Relaxed surfaces of Ni2HfSb (P63/mmc)

Miller indices refer to the conventional cell with roughly a = 4.2 Å, c = 8.2 Å. A slab's termination, or an adsorbate's site, needn't be the most stable one. Unless it was free, the lattice is the bulk crystal's, which may come from another functional.

A (10-10) slab with Ni4Sb4 beyond the crystal's formula (Hf4Ni12Sb8), relaxed in r2SCAN:
24
Lattice="4.1778 0 0 0 8.2324 0 0 0 27.0604" pbc="T T F"
Sb 2.089 2.058 7.85
Ni 0 0.836 8.96
Ni 0 3.28 8.96
Sb 2.089 4.461 9.805
Sb 2.089 7.888 9.805
Hf 0 2.058 11.177
Ni 0 4.89 11.163
Ni 0 7.459 11.163
Ni 2.089 0.753 12.227
Ni 2.089 3.363 12.227
Hf 2.089 6.174 12.453
Sb 0 0 13.53
Sb 0 4.116 13.53
Hf 2.089 2.058 14.607
Ni 2.089 4.869 14.833
Ni 2.089 7.479 14.833
Ni 0 0.774 15.897
Ni 0 3.342 15.897
Hf 0 6.174 15.883
Sb 2.089 0.345 17.255
Sb 2.089 3.771 17.255
Ni 0 4.952 18.1
Ni 0 7.396 18.1
Sb 2.089 6.174 19.21

A (10-10) slab with Ni2Sb4 beyond the crystal's formula (Hf12Ni26Sb16), relaxed in r2SCAN:
54
Lattice="8.2324 0 0 0 8.3557 0 0 0 30.6785" pbc="T T F"
Sb 0.358 6.275 9.718
Sb 3.76 6.275 9.718
Sb 0.031 2.068 9.851
Sb 4.085 2.068 9.851
Ni 6.175 6.128 10.079
Ni 4.882 8.282 11.04
Ni 7.467 8.282 11.04
Ni 4.858 4.201 11.069
Ni 7.491 4.201 11.069
Hf 2.058 0.053 11.182
Hf 2.058 4.119 11.162
Hf 6.174 2.084 12.23
Ni 0.775 2.108 12.316
Ni 3.342 2.108 12.316
Ni 0.786 6.252 12.26
Ni 3.331 6.252 12.26
Hf 6.174 6.256 12.454
Sb 4.126 4.189 13.537
Sb 8.222 4.189 13.537
Sb 4.14 8.343 13.482
Sb 8.208 8.343 13.482
Hf 2.058 2.098 14.732
Ni 4.901 2.077 14.7
Ni 7.447 2.077 14.7
Hf 2.058 6.259 14.717
Ni 4.879 6.275 14.794
Ni 7.469 6.275 14.794
Hf 6.174 4.169 15.947
Ni 0.764 8.347 15.885
Ni 3.353 8.347 15.885
Hf 6.174 0.008 15.961
Ni 0.785 4.19 15.978
Ni 3.331 4.19 15.978
Sb 0.01 2.077 17.142
Sb 4.106 2.077 17.142
Sb 0.024 6.28 17.196
Sb 4.092 6.28 17.196
Hf 2.058 0.011 18.225
Ni 4.902 0.015 18.419
Ni 7.447 0.015 18.419
Hf 2.058 4.183 18.449
Ni 4.891 4.159 18.363
Ni 7.458 4.159 18.363
Hf 6.174 2.148 19.516
Hf 6.174 6.214 19.497
Ni 0.741 2.066 19.609
Ni 3.375 2.066 19.609
Ni 0.765 6.341 19.639
Ni 3.351 6.341 19.639
Ni 2.057 0.139 20.599
Sb 4.148 4.198 20.827
Sb 8.201 4.199 20.827
Sb 4.472 8.348 20.96
Sb 7.875 8.347 20.96

A (10-10) slab with Sb6 beyond the crystal's formula (Hf12Ni24Sb18), relaxed in r2SCAN:
54
Lattice="4.1778 0 0 0 16.4647 0 0 0 33.0905" pbc="T T F"
Sb 0 1.492 9.671
Sb 2.089 4.262 11.019
Sb 2.089 8.285 11.047
Sb 2.089 16.276 10.982
Sb 2.089 12.231 11.052
Ni 0 7.552 12.34
Ni 0 13.012 12.336
Hf 0 2.091 12.44
Ni 0 4.906 12.378
Hf 0 10.285 12.379
Ni 0 15.598 12.424
Ni 2.089 0.756 13.424
Ni 2.089 3.386 13.444
Hf 2.089 6.203 13.483
Ni 2.089 9.022 13.514
Ni 2.089 11.575 13.525
Hf 2.089 14.375 13.476
Sb 0 4.134 14.746
Sb 0 16.463 14.742
Sb 0 8.241 14.751
Sb 0 12.364 14.772
Hf 2.089 2.057 15.863
Ni 2.089 4.927 15.92
Ni 2.089 7.45 15.919
Hf 2.089 10.293 15.94
Ni 2.089 13.158 15.937
Ni 2.089 15.682 15.929
Ni 0 0.783 17.162
Ni 0 3.307 17.153
Hf 0 6.171 17.151
Ni 0 9.015 17.171
Ni 0 11.538 17.17
Hf 0 14.408 17.227
Sb 2.089 0.002 18.349
Sb 2.089 4.101 18.319
Sb 2.089 8.224 18.34
Sb 2.089 12.331 18.344
Hf 0 2.09 19.614
Ni 0 4.889 19.565
Ni 0 7.442 19.576
Hf 0 10.262 19.607
Ni 0 13.079 19.647
Ni 0 15.708 19.667
Ni 2.089 0.867 20.667
Hf 2.089 6.18 20.712
Ni 2.089 11.559 20.713
Hf 2.089 14.374 20.65
Ni 2.089 3.453 20.755
Ni 2.089 8.913 20.751
Sb 0 4.234 22.039
Sb 0 8.18 22.044
Sb 0 0.189 22.109
Sb 0 12.203 22.071
Sb 2.089 14.972 23.42

A (10-10) slab with HfSb7 beyond the crystal's formula (Hf14Ni26Sb20), relaxed in r2SCAN:
60
Lattice="4.1778 0 0 0 16.4647 0 0 0 29.4724" pbc="T T F"
Sb 0 7.136 7.32
Sb 0 4.203 7.428
Sb 0 0.179 7.468
Sb 2.089 13.331 8.224
Ni 2.089 7.144 8.723
Ni 2.089 15.831 8.731
Hf 2.089 2.081 8.791
Ni 2.089 4.652 8.814
Ni 0 0.817 9.935
Ni 0 3.376 9.946
Hf 0 14.484 9.927
Hf 0 6.134 10.073
Sb 2.089 8.283 10.945
Sb 2.089 12.223 10.942
Sb 2.089 0.045 11.165
Sb 2.089 4.112 11.232
Ni 0 13.091 12.199
Ni 0 7.504 12.33
Hf 0 10.272 12.281
Ni 0 15.674 12.332
Hf 0 2.076 12.375
Ni 0 4.93 12.443
Hf 2.089 14.367 13.434
Ni 2.089 9.027 13.457
Ni 2.089 11.519 13.483
Ni 2.089 0.81 13.588
Ni 2.089 3.322 13.622
Hf 2.089 6.223 13.564
Sb 0 12.356 14.644
Sb 0 0 14.736
Sb 0 8.232 14.736
Sb 0 4.108 14.828
Hf 2.089 10.241 15.908
Ni 2.089 13.143 15.85
Ni 2.089 15.655 15.885
Hf 2.089 2.098 16.039
Ni 2.089 4.946 15.989
Ni 2.089 7.438 16.016
Ni 0 11.535 17.03
Ni 0 0.791 17.141
Ni 0 8.961 17.142
Hf 0 14.389 17.097
Hf 0 6.193 17.191
Ni 0 3.374 17.273
Sb 2.089 12.353 18.241
Sb 2.089 16.42 18.308
Sb 2.089 4.242 18.53
Sb 2.089 8.182 18.527
Hf 0 10.331 19.399
Hf 0 1.981 19.546
Ni 0 13.089 19.526
Ni 0 15.648 19.538
Ni 2.089 0.634 20.742
Ni 2.089 9.321 20.749
Ni 2.089 11.812 20.658
Hf 2.089 14.384 20.682
Sb 2.089 3.134 21.249
Sb 0 12.262 22.045
Sb 0 16.286 22.005
Sb 0 9.329 22.152
